Relaxed structures: R-3 Mo3Te4(10-11) on P63/mcm Ti5Si3(10-10)

3 cells of Mo3Te4(10-11) on 4 of Ti5Si3(10-10), with [1-210] along [0001]; the film is strained by +0.8% and −0.7% in the plane and +0.2% along its normal. The learned potential PET-MAD placed the film on the substrate, for up to three pairs of terminations. DFT then relaxed up to 6 Å on each side of the interface, with the rest of the substrate held and the rest of the film rigid, and the same atoms of each slab alone.

The interface (36 Mo, 48 Si, 48 Te and 80 Ti atoms), relaxed in r2SCAN+rVV10:
212
Lattice="-10.207 0 0 -5.1035 -14.8799 0 0 0 38.4" pbc="T T F"
Si -14.046 -11.964 6.647
Si -8.942 -11.964 6.647
Si -11.473 -10.35 6.648
Si -6.37 -10.35 6.648
Si -8.942 -4.524 6.647
Si -3.839 -4.524 6.647
Si -6.37 -2.911 6.648
Si -1.266 -2.911 6.648
Ti -8.926 -9.351 6.75
Ti -3.823 -9.351 6.75
Ti -8.926 -1.911 6.75
Ti -3.823 -1.911 6.75
Ti -11.491 -12.963 6.751
Ti -6.388 -12.963 6.751
Ti -11.491 -5.523 6.751
Ti -6.388 -5.523 6.751
Ti -14.036 -13.936 8.23
Ti -8.932 -13.936 8.23
Ti -11.482 -8.384 8.23
Ti -6.378 -8.384 8.23
Ti -8.932 -6.496 8.23
Ti -3.829 -6.496 8.23
Ti -6.378 -0.944 8.23
Ti -1.275 -0.944 8.23
Ti -12.758 -11.159 8.791
Ti -10.207 -11.16 8.799
Ti -7.655 -11.159 8.791
Ti -5.104 -11.16 8.799
Ti -10.207 -3.72 8.799
Ti -7.655 -3.719 8.791
Ti -5.104 -3.72 8.799
Ti -2.551 -3.719 8.791
Si -11.485 -13.431 9.181
Si -6.381 -13.431 9.181
Si -8.931 -8.889 9.18
Si -3.827 -8.889 9.18
Si -11.485 -5.991 9.181
Si -6.381 -5.991 9.181
Si -8.931 -1.449 9.18
Si -3.827 -1.449 9.18
Si -14.032 -12.626 10.556
Si -8.929 -12.626 10.556
Si -11.482 -9.695 10.557
Si -6.379 -9.695 10.557
Si -8.929 -5.186 10.556
Si -3.825 -5.186 10.556
Si -6.379 -2.255 10.557
Si -1.275 -2.255 10.557
Ti -10.207 -7.44 10.948
Ti -7.655 -7.44 10.947
Ti -5.104 -7.44 10.948
Ti -2.551 -7.44 10.947
Ti -7.655 0 10.947
Ti -5.104 0 10.948
Ti -2.551 0 10.947
Ti 0 0 10.948
Ti -11.483 -12.09 11.465
Ti -6.379 -12.09 11.465
Ti -8.931 -10.23 11.465
Ti -3.828 -10.23 11.465
Ti -11.483 -4.65 11.465
Ti -6.379 -4.65 11.465
Ti -8.931 -2.79 11.465
Ti -3.828 -2.79 11.465
Si -11.47 -14.081 13.078
Si -6.389 -14.082 13.099
Ti -14.053 -13.01 13.091
Ti -8.934 -12.982 13.103
Ti -11.468 -9.303 13.106
Ti -6.375 -9.328 13.082
Si -8.937 -8.251 13.077
Si -3.815 -8.234 13.066
Si -11.495 -6.63 13.075
Si -6.383 -6.643 13.074
Ti -8.923 -5.596 13.053
Ti -3.833 -5.559 13.095
Ti -6.372 -1.862 13.111
Ti -1.294 -1.851 13.078
Si -8.944 -0.793 13.083
Si -3.818 -0.784 13.1
Ti -11.514 -12.021 14.56
Ti -3.788 -10.26 14.597
Ti -11.483 -4.62 14.642
Ti -6.352 -4.601 14.612
Ti -8.928 -2.797 14.639
Ti -6.42 -12.102 14.676
Ti -8.887 -10.184 14.713
Ti -3.861 -2.775 14.72
Ti -12.752 -14.871 15.21
Ti -7.675 -7.487 15.214
Ti -5.1 -7.452 15.192
Ti -10.236 -7.394 15.224
Ti -2.558 -7.432 15.223
Ti -7.661 -14.818 15.309
Ti -10.199 -0.029 15.28
Ti -5.086 -0.006 15.256
Si -8.829 -5.19 15.538
Si -14.077 -12.587 15.614
Si -9.026 -12.531 15.634
Si -6.259 -9.781 15.601
Si -3.855 -5.153 15.635
Si -1.391 -2.237 15.593
Si -11.466 -9.705 15.666
Si -6.379 -2.259 15.682
Si -11.473 -13.334 16.773
Si -3.848 -8.973 16.877
Si -6.356 -5.938 16.873
Si -9.094 -8.857 17.039
Si -11.541 -5.921 16.987
Ti -10.167 -3.692 17.041
Si -8.809 -1.472 17.001
Si -6.289 -13.355 17.051
Si -3.845 -1.495 17.097
Ti -7.689 -11.105 17.443
Ti -7.659 -3.765 17.412
Ti -12.809 -11.187 17.452
Ti -2.577 -3.718 17.496
Ti -6.635 -8.348 17.622
Ti -5.118 -3.749 17.58
Ti -5.054 -11.192 17.744
Ti -10.259 -11.112 17.672
Ti -13.944 -13.877 17.83
Ti -8.879 -13.926 17.767
Ti -3.876 -6.538 17.806
Ti -8.93 -6.428 17.849
Ti -11.483 -8.288 17.866
Ti -6.324 -0.882 17.948
Ti -1.303 -0.94 17.889
Te -10.854 -13.24 19.484
Te -10.821 -3.162 19.452
Te -5.193 -8.208 19.743
Te -12.451 -9.776 19.907
Te -7.554 -4.785 19.908
Mo -3.251 -2.165 19.897
Te -3.89 -4.869 20.043
Te -7.568 -14.368 20.103
Mo -13.354 -12.315 20.224
Mo -7.961 -7.515 20.232
Te -8.698 -10.213 20.281
Te -8.921 -0.124 20.37
Te -10.658 -6.799 20.792
Te -5.638 -11.655 21.047
Te -5.755 -1.727 20.989
Mo -1.011 -1.405 21.445
Mo -11.077 -11.44 21.582
Mo -6.008 -6.413 21.622
Mo -1.712 -4.049 21.66
Mo -11.835 -14.035 21.843
Mo -6.593 -9.075 21.894
Mo -8.472 -5.751 22.317
Mo -3.455 -0.74 22.326
Mo -13.54 -10.672 22.385
Mo -4.117 -3.365 22.501
Mo -14.289 -13.293 22.628
Mo -9.127 -8.383 22.566
Te -9.604 -3.116 22.911
Te -9.518 -13.059 23.102
Te -4.35 -8.018 23.148
Te -6.313 -14.72 23.729
Te -11.327 -9.75 23.753
Te -6.351 -4.713 23.777
Mo -1.931 -2.464 23.767
Mo -12.105 -12.4 23.87
Mo -6.992 -7.408 23.875
Te -2.583 -5.094 23.992
Te -7.726 -0.17 24.145
Te -7.665 -10.067 24.166
Te -4.452 -11.57 24.725
Te -9.555 -6.61 24.725
Te -4.452 -1.65 24.725
Te -10.944 -12.679 26.412
Te -5.841 -7.719 26.412
Te -10.944 -2.759 26.412
Te -7.688 -14.128 27.068
Te -12.792 -9.168 27.068
Te -7.688 -4.209 27.068
Mo -13.459 -11.824 27.288
Mo -8.355 -6.864 27.288
Mo -3.251 -1.904 27.288
Te -14.168 -14.464 27.391
Te -9.064 -9.504 27.391
Te -3.961 -4.544 27.391
Te -5.814 -11.252 28.247
Te -10.918 -6.292 28.247
Te -5.814 -1.332 28.247
Mo -11.274 -10.905 28.532
Mo -6.171 -5.945 28.532
Mo -1.067 -0.985 28.532
Mo -11.938 -13.585 28.792
Mo -6.835 -8.625 28.792
Mo -1.731 -3.665 28.792
Mo -13.701 -10.238 29.41
Mo -8.598 -5.278 29.41
Mo -3.494 -0.318 29.41
Mo -14.33 -12.863 29.698
Mo -9.227 -7.903 29.698
Mo -4.123 -2.943 29.698
Te -9.584 -12.556 30.01
Te -4.481 -7.596 30.01
Te -9.584 -2.636 30.01
Mo -12.142 -11.987 30.848
Mo -7.038 -7.027 30.848
Mo -1.935 -2.067 30.848
Te -6.346 -14.275 30.875
Te -11.449 -9.315 30.875
Te -6.345 -4.355 30.875
Te -12.78 -14.605 31.197
Te -7.677 -9.645 31.197
Te -2.573 -4.685 31.197
Te -4.329 -11.15 31.854
Te -9.432 -6.19 31.854
Te -4.329 -1.23 31.854

The strained slab of R-3 Mo3Te4(10-11) alone (36 Mo and 48 Te atoms), relaxed in r2SCAN+rVV10:
84
Lattice="-10.207 0 0 -5.1035 -14.8799 0 0 0 25.6" pbc="T T F"
Te -11.004 -13.059 6.525
Te -5.901 -8.098 6.524
Te -11.004 -3.138 6.524
Te -7.745 -14.63 7.153
Te -12.848 -9.67 7.153
Te -7.745 -4.71 7.153
Mo -13.42 -12.28 7.494
Te -9.045 -9.955 7.524
Mo -8.316 -7.32 7.494
Te -3.941 -4.995 7.524
Mo -3.213 -2.36 7.494
Te -9.045 -0.035 7.524
Te -5.771 -11.665 8.268
Te -10.875 -6.705 8.268
Te -5.771 -1.745 8.268
Mo -11.258 -11.338 8.695
Mo -6.155 -6.378 8.695
Mo -1.051 -1.418 8.695
Mo -11.871 -13.98 8.954
Mo -6.768 -9.02 8.954
Mo -1.664 -4.06 8.954
Mo -13.688 -10.655 9.565
Mo -8.585 -5.695 9.565
Mo -3.481 -0.734 9.565
Mo -14.34 -13.298 9.814
Mo -9.236 -8.338 9.814
Mo -4.133 -3.378 9.814
Te -9.599 -12.985 10.145
Te -4.495 -8.026 10.145
Te -9.599 -3.066 10.145
Te -6.346 -14.691 10.958
Te -11.449 -9.731 10.958
Te -6.346 -4.771 10.958
Mo -12.168 -12.374 11.08
Mo -7.065 -7.414 11.08
Mo -1.961 -2.454 11.08
Te -7.707 -10.072 11.289
Te -2.603 -5.112 11.289
Te -7.707 -0.152 11.289
Te -4.479 -11.543 11.948
Te -9.583 -6.582 11.948
Te -4.479 -1.623 11.948
Te -10.972 -12.652 13.635
Te -5.868 -7.692 13.635
Te -10.972 -2.732 13.635
Te -7.716 -14.101 14.291
Te -12.819 -9.141 14.291
Te -7.716 -4.181 14.291
Mo -13.486 -11.796 14.511
Mo -8.382 -6.836 14.511
Mo -3.279 -1.876 14.511
Te -14.195 -14.437 14.614
Te -9.091 -9.477 14.614
Te -3.988 -4.517 14.614
Te -5.842 -11.225 15.47
Te -10.945 -6.265 15.47
Te -5.842 -1.305 15.47
Mo -11.302 -10.877 15.755
Mo -6.198 -5.917 15.755
Mo -1.095 -0.957 15.755
Mo -11.965 -13.557 16.015
Mo -6.862 -8.597 16.015
Mo -1.758 -3.637 16.015
Mo -3.521 -10.21 16.633
Mo -8.625 -5.25 16.633
Mo -3.521 -0.291 16.633
Mo -14.358 -12.836 16.92
Mo -9.254 -7.876 16.92
Mo -4.151 -2.916 16.92
Te -9.612 -12.528 17.233
Te -4.508 -7.569 17.233
Te -9.612 -2.609 17.233
Te -6.373 -14.248 18.098
Mo -12.169 -11.96 18.071
Te -11.476 -9.288 18.098
Mo -7.065 -7 18.071
Te -6.373 -4.328 18.098
Mo -1.962 -2.04 18.071
Te -12.808 -14.578 18.419
Te -7.704 -9.618 18.419
Te -2.601 -4.658 18.419
Te -4.356 -11.122 19.076
Te -9.459 -6.163 19.076
Te -4.356 -1.202 19.076

The interface (36 Mo, 48 Si, 48 Te and 80 Ti atoms), relaxed in r2SCAN+rVV10:
212
Lattice="-10.207 0 0 -5.1035 -14.8799 0 0 0 38.4" pbc="T T F"
Ti -14.034 -13.869 6.657
Ti -8.931 -13.869 6.657
Ti -11.485 -8.446 6.657
Ti -6.381 -8.446 6.657
Ti -8.931 -6.429 6.657
Ti -3.827 -6.429 6.657
Ti -6.381 -1.006 6.657
Ti -1.278 -1.006 6.657
Ti -12.762 -11.158 7.083
Ti -10.205 -11.16 7.085
Ti -7.658 -11.158 7.083
Ti -5.101 -11.16 7.085
Ti -10.205 -3.72 7.085
Ti -7.658 -3.718 7.083
Ti -5.101 -3.72 7.085
Ti -2.555 -3.718 7.083
Si -11.482 -13.427 7.302
Si -6.378 -13.427 7.302
Si -8.932 -8.892 7.306
Si -3.828 -8.892 7.306
Si -11.482 -5.987 7.302
Si -6.378 -5.987 7.302
Si -8.932 -1.452 7.306
Si -3.828 -1.452 7.306
Si -14.032 -12.595 8.848
Si -8.929 -12.595 8.848
Si -11.482 -9.725 8.847
Si -6.378 -9.725 8.847
Si -8.929 -5.155 8.848
Si -3.825 -5.155 8.848
Si -6.378 -2.285 8.847
Si -1.275 -2.285 8.847
Ti -10.207 -7.439 9.145
Ti -7.655 -7.44 9.143
Ti -5.104 -7.439 9.145
Ti -2.551 -7.44 9.143
Ti -7.655 0 9.143
Ti -5.104 0.001 9.145
Ti -2.551 0 9.143
Ti 0 0.001 9.145
Ti -11.483 -12.099 9.729
Ti -6.379 -12.099 9.729
Ti -8.932 -10.222 9.729
Ti -3.828 -10.222 9.729
Ti -11.483 -4.659 9.729
Ti -6.379 -4.659 9.729
Ti -8.931 -2.782 9.729
Ti -3.828 -2.782 9.729
Si -11.483 -14.078 11.315
Si -6.379 -14.078 11.315
Ti -14.035 -13.02 11.315
Ti -8.931 -13.02 11.315
Ti -11.483 -9.3 11.315
Ti -6.379 -9.3 11.315
Si -8.931 -8.242 11.315
Si -3.828 -8.242 11.315
Si -11.483 -6.638 11.315
Si -6.379 -6.638 11.315
Ti -8.931 -5.58 11.315
Ti -3.828 -5.58 11.315
Ti -6.379 -1.86 11.315
Ti -1.276 -1.86 11.315
Si -8.931 -0.802 11.315
Si -3.828 -0.802 11.315
Ti -11.447 -12.071 12.879
Ti -6.344 -12.091 12.939
Ti -3.829 -10.251 12.886
Ti -8.934 -10.224 12.946
Ti -11.506 -4.647 12.908
Ti -8.938 -2.818 12.901
Ti -3.85 -2.793 12.921
Ti -6.41 -4.663 12.954
Ti -7.65 -0.011 13.433
Ti -10.198 -14.878 13.466
Ti -5.109 -14.862 13.454
Ti -10.194 -7.46 13.463
Ti -7.644 -7.422 13.482
Ti -5.115 -7.448 13.468
Ti -2.553 -7.412 13.454
Ti -2.55 -0.02 13.473
Si -13.979 -12.623 13.816
Si -11.508 -9.696 13.803
Si -3.898 -5.182 13.821
Si -1.249 -2.257 13.813
Si -8.859 -12.627 13.852
Si -6.391 -9.695 13.855
Si -8.958 -5.197 13.882
Si -6.427 -2.273 13.86
Si -11.487 -13.394 15.157
Si -3.818 -8.922 15.18
Si -11.428 -5.977 15.213
Si -8.933 -1.466 15.168
Si -6.393 -13.447 15.262
Si -8.881 -8.869 15.261
Si -6.369 -5.978 15.298
Si -3.848 -1.46 15.256
Ti -10.166 -11.169 15.486
Ti -5.088 -11.176 15.544
Ti -2.571 -3.738 15.473
Ti -12.745 -11.159 15.59
Ti -10.24 -3.685 15.619
Ti -7.59 -11.13 15.742
Ti -7.721 -3.752 15.735
Ti -5.144 -3.697 15.664
Ti -13.998 -13.965 16.089
Ti -11.486 -8.362 16.059
Ti -3.789 -6.566 16.085
Ti -1.249 -1.011 16.131
Ti -6.41 -0.847 16.11
Ti -8.954 -13.938 16.201
Ti -6.331 -8.385 16.192
Ti -8.97 -6.496 16.291
Si -11.302 -10.343 17.539
Ti -11.432 -13.17 17.634
Si -3.568 -4.669 17.642
Si -14.099 -11.973 17.656
Si -9.009 -11.824 17.676
Ti -3.663 -9.282 17.68
Si -1.424 -3.197 17.677
Ti -4.055 -2.225 17.728
Ti -9.038 -1.68 17.654
Ti -6.255 -12.952 17.787
Si -6.156 -10.362 17.826
Ti -9.02 -9.219 17.782
Ti -11.511 -5.843 17.775
Ti -6.051 -5.197 17.757
Si -9.257 -4.41 17.82
Si -6.613 -2.668 17.754
Te -2.354 -0.448 18.666
Te -7.442 -7.166 18.881
Te -12.383 -11.544 19.609
Te -4.097 -7.96 19.972
Mo -9.635 -5.697 20.045
Mo -4.844 -0.647 20.046
Te -9.386 -12.8 20.075
Mo -4.809 -10.72 20.065
Te -9.046 -2.921 20.093
Te -10.514 -8.367 20.192
Te -5.328 -3.528 20.228
Te -5.338 -13.419 20.432
Te -2.032 -5.061 20.815
Te -7.292 -10.116 21.121
Te -7.323 -0.135 21.061
Mo -7.727 -14.646 21.333
Mo -7.583 -4.808 21.421
Mo -12.758 -9.734 21.472
Mo -3.183 -2.398 21.462
Mo -8.264 -7.459 21.601
Mo -13.419 -12.439 21.828
Mo -4.981 -9.066 22.314
Mo -10.042 -4.096 22.29
Mo -10.154 -13.997 22.355
Mo -10.681 -6.688 22.473
Mo -5.633 -1.764 22.469
Mo -5.643 -11.679 22.615
Te -0.934 -1.452 22.766
Te -5.982 -6.45 22.87
Te -11.116 -11.358 23.004
Te -7.906 -13.1 23.674
Te -12.961 -8.075 23.673
Mo -8.513 -5.817 23.718
Te -7.835 -3.165 23.675
Mo -3.447 -0.869 23.666
Mo -13.67 -10.734 23.813
Te -4.021 -3.525 23.811
Te -9.201 -8.445 23.963
Te -14.38 -13.406 24.149
Te -5.982 -9.958 24.677
Te -11.085 -4.998 24.677
Te -5.982 -0.038 24.677
Te -12.474 -11.067 26.364
Te -7.371 -6.107 26.364
Te -2.267 -1.147 26.364
Te -9.218 -12.517 27.02
Te -4.114 -7.557 27.02
Te -9.218 -2.597 27.02
Mo -4.781 -10.212 27.24
Mo -9.885 -5.252 27.24
Mo -4.781 -0.292 27.24
Te -5.49 -12.852 27.343
Te -10.594 -7.892 27.343
Te -5.49 -2.932 27.343
Te -12.448 -14.6 28.199
Te -7.344 -9.64 28.199
Te -2.241 -4.68 28.199
Mo -7.7 -14.253 28.484
Mo -12.804 -9.293 28.484
Mo -7.7 -4.333 28.484
Mo -13.468 -11.973 28.744
Mo -8.364 -7.013 28.744
Mo -3.261 -2.053 28.744
Mo -10.127 -13.586 29.362
Mo -5.024 -8.626 29.362
Mo -10.127 -3.666 29.362
Mo -5.653 -11.252 29.649
Mo -10.757 -6.292 29.649
Mo -5.653 -1.332 29.649
Te -11.114 -10.944 29.962
Te -6.01 -5.984 29.962
Te -0.907 -1.024 29.962
Te -7.875 -12.664 30.826
Mo -13.671 -10.376 30.8
Te -2.772 -7.704 30.826
Mo -8.568 -5.416 30.8
Te -7.875 -2.744 30.826
Mo -3.464 -0.456 30.8
Te -14.31 -12.994 31.148
Te -9.207 -8.034 31.148
Te -4.103 -3.074 31.148
Te -10.962 -14.498 31.805
Te -5.858 -9.538 31.805
Te -10.962 -4.578 31.805

The interface (36 Mo, 48 Si, 48 Te and 80 Ti atoms), relaxed in r2SCAN+rVV10:
212
Lattice="-10.207 0 0 -5.1035 -14.8799 0 0 0 40.32" pbc="T T F"
Si -11.484 -9.676 7.45
Si -6.381 -9.676 7.45
Si -6.381 -2.236 7.45
Si -1.277 -2.236 7.45
Si -14.034 -12.629 7.451
Si -8.931 -12.629 7.451
Si -8.931 -5.189 7.451
Si -3.827 -5.189 7.451
Ti -12.76 -14.871 7.821
Ti -10.207 -14.874 7.819
Ti -7.657 -14.871 7.821
Ti -5.103 -14.874 7.819
Ti -10.207 -7.434 7.819
Ti -7.657 -7.431 7.821
Ti -5.103 -7.434 7.819
Ti -2.553 -7.431 7.821
Ti -11.477 -12.103 8.308
Ti -6.374 -12.103 8.308
Ti -8.929 -10.199 8.293
Ti -3.825 -10.199 8.293
Ti -11.477 -4.663 8.308
Ti -6.374 -4.663 8.308
Ti -8.929 -2.759 8.293
Ti -3.825 -2.759 8.293
Si -11.481 -14.062 9.953
Si -6.377 -14.062 9.953
Ti -14.033 -12.982 9.988
Ti -8.93 -12.982 9.988
Ti -11.485 -9.336 9.988
Ti -6.382 -9.336 9.988
Si -8.933 -8.255 9.951
Si -3.829 -8.255 9.951
Si -11.481 -6.622 9.953
Si -6.377 -6.622 9.953
Ti -8.93 -5.542 9.988
Ti -3.826 -5.542 9.988
Ti -6.382 -1.896 9.988
Ti -1.278 -1.896 9.988
Si -8.933 -0.815 9.951
Si -3.829 -0.815 9.951
Ti -11.484 -12.087 11.568
Ti -6.38 -12.087 11.568
Ti -8.933 -10.233 11.565
Ti -3.83 -10.233 11.565
Ti -11.484 -4.647 11.568
Ti -6.381 -4.647 11.568
Ti -8.933 -2.793 11.565
Ti -3.83 -2.793 11.565
Ti -10.207 -7.44 12.096
Ti -7.655 -7.439 12.095
Ti -5.103 -7.44 12.096
Ti -2.552 -7.439 12.095
Ti -7.655 0.001 12.095
Ti -5.103 0 12.096
Ti -2.552 0.001 12.095
Ti 0.001 0 12.096
Si -14.035 -12.619 12.476
Si -8.931 -12.619 12.476
Si -11.483 -9.701 12.476
Si -6.379 -9.701 12.476
Si -8.931 -5.179 12.476
Si -3.828 -5.179 12.476
Si -6.379 -2.261 12.476
Si -1.276 -2.261 12.476
Si -11.483 -13.421 13.866
Si -6.379 -13.421 13.866
Si -8.931 -8.899 13.866
Si -3.828 -8.899 13.866
Si -11.483 -5.981 13.866
Si -6.379 -5.981 13.866
Si -8.931 -1.459 13.866
Si -3.828 -1.459 13.866
Ti -7.654 -3.709 14.235
Ti -2.545 -3.723 14.229
Ti -12.764 -11.161 14.29
Ti -7.66 -11.161 14.261
Ti -5.1 -11.161 14.275
Ti -10.22 -11.147 14.276
Ti -10.2 -3.726 14.275
Ti -5.099 -3.725 14.312
Ti -3.822 -6.526 14.739
Ti -14.034 -13.936 14.772
Ti -8.928 -13.937 14.772
Ti -11.48 -8.38 14.821
Ti -6.389 -8.381 14.824
Ti -8.908 -6.503 14.753
Ti -6.39 -0.916 14.819
Ti -1.289 -0.939 14.823
Ti -11.471 -13.052 16.333
Ti -8.955 -9.29 16.291
Ti -3.826 -9.328 16.341
Ti -6.318 -5.571 16.326
Ti -3.901 -1.974 16.318
Ti -6.39 -13.042 16.383
Si -8.929 -11.946 16.424
Si -6.409 -10.407 16.44
Ti -11.378 -5.661 16.378
Si -3.682 -4.617 16.396
Si -8.842 -4.521 16.4
Si -1.311 -2.986 16.422
Si -6.52 -2.897 16.431
Ti -8.972 -1.846 16.424
Si -14.044 -11.985 16.454
Si -11.49 -10.37 16.493
Ti -8.97 -14.008 17.828
Ti -8.845 -6.647 17.783
Ti -14.086 -14.093 17.909
Ti -3.839 -6.586 18.013
Ti -6.344 -8.466 18.056
Ti -1.186 -1.093 18.083
Ti -6.374 -1.08 18.29
Ti -11.539 -8.601 18.433
Ti -5.148 -3.826 18.354
Ti -10.153 -3.801 18.521
Ti -2.503 -3.816 18.645
Ti -10.208 -11.282 18.669
Ti -7.668 -11.26 18.675
Ti -12.779 -11.224 18.678
Ti -5.166 -11.245 18.662
Si -8.916 -9.136 18.696
Ti -7.645 -3.847 18.701
Si -3.649 -1.443 18.685
Si -11.504 -13.456 18.773
Si -3.893 -8.972 18.803
Si -11.524 -6.123 18.79
Si -6.346 -6.107 18.799
Si -6.502 -13.542 18.854
Si -8.848 -1.551 19.088
Te -9.398 -7.438 20.419
Te -14.168 -13.062 20.467
Te -4.197 -3.117 20.71
Te -6.188 -9.519 20.757
Te -11.007 -14.545 21.053
Te -11.173 -4.204 21.126
Mo -6.591 -12.264 21.171
Te -12.326 -9.741 21.223
Mo -11.935 -6.981 21.23
Mo -6.773 -2.216 21.228
Te -7.372 -4.849 21.522
Te -2.138 -0.049 21.543
Te -9.202 -11.467 21.857
Te -4.226 -6.486 22.218
Te -9.265 -1.543 22.243
Mo -4.492 -11.136 22.409
Mo -9.678 -6.04 22.636
Mo -10.271 -8.722 22.719
Mo -4.517 -1.297 22.655
Mo -5.123 -13.8 22.844
Mo -5.249 -3.906 22.989
Mo -6.949 -10.475 23.283
Mo -6.984 -0.515 23.431
Mo -1.91 -5.407 23.459
Mo -7.603 -13.062 23.617
Mo -12.717 -8.045 23.654
Mo -7.67 -3.149 23.754
Te -13.051 -12.687 24.001
Te -7.988 -7.792 23.974
Te -2.918 -2.847 24.199
Te -4.754 -9.484 24.653
Te -9.872 -14.424 24.795
Mo -5.427 -12.1 24.832
Mo -10.549 -7.159 24.867
Te -9.911 -4.485 24.889
Te -11.162 -9.824 25.037
Mo -5.485 -2.205 24.982
Te -6.101 -14.725 25.207
Te -6.191 -4.856 25.325
Te -7.986 -11.281 25.803
Te -2.882 -6.321 25.803
Te -7.986 -1.361 25.803
Te -4.271 -12.39 27.49
Te -9.375 -7.43 27.49
Te -4.271 -2.47 27.49
Te -11.222 -13.839 28.146
Te -6.119 -8.879 28.146
Te -11.222 -3.919 28.146
Mo -6.786 -11.534 28.366
Mo -11.889 -6.574 28.366
Mo -6.786 -1.614 28.366
Te -7.495 -14.175 28.469
Te -12.598 -9.215 28.469
Te -7.495 -4.255 28.469
Te -9.348 -10.963 29.325
Te -4.245 -6.003 29.325
Te -9.348 -1.043 29.325
Mo -4.601 -10.615 29.61
Mo -9.705 -5.655 29.61
Mo -4.601 -0.695 29.61
Mo -5.265 -13.296 29.87
Mo -10.368 -8.335 29.87
Mo -5.265 -3.376 29.87
Mo -7.028 -9.949 30.488
Mo -1.925 -4.989 30.488
Mo -7.028 -0.029 30.488
Mo -7.657 -12.574 30.775
Mo -12.761 -7.614 30.775
Mo -7.657 -2.654 30.775
Te -13.118 -12.267 31.088
Te -8.015 -7.307 31.088
Te -2.911 -2.347 31.088
Mo -5.469 -11.698 31.926
Mo -10.572 -6.738 31.926
Mo -5.469 -1.778 31.926
Te -9.88 -13.986 31.953
Te -4.776 -9.026 31.953
Te -9.88 -4.066 31.953
Te -6.107 -14.316 32.274
Te -11.211 -9.356 32.274
Te -6.107 -4.396 32.274
Te -7.862 -10.861 32.931
Te -2.759 -5.901 32.931
Te -7.862 -0.941 32.931
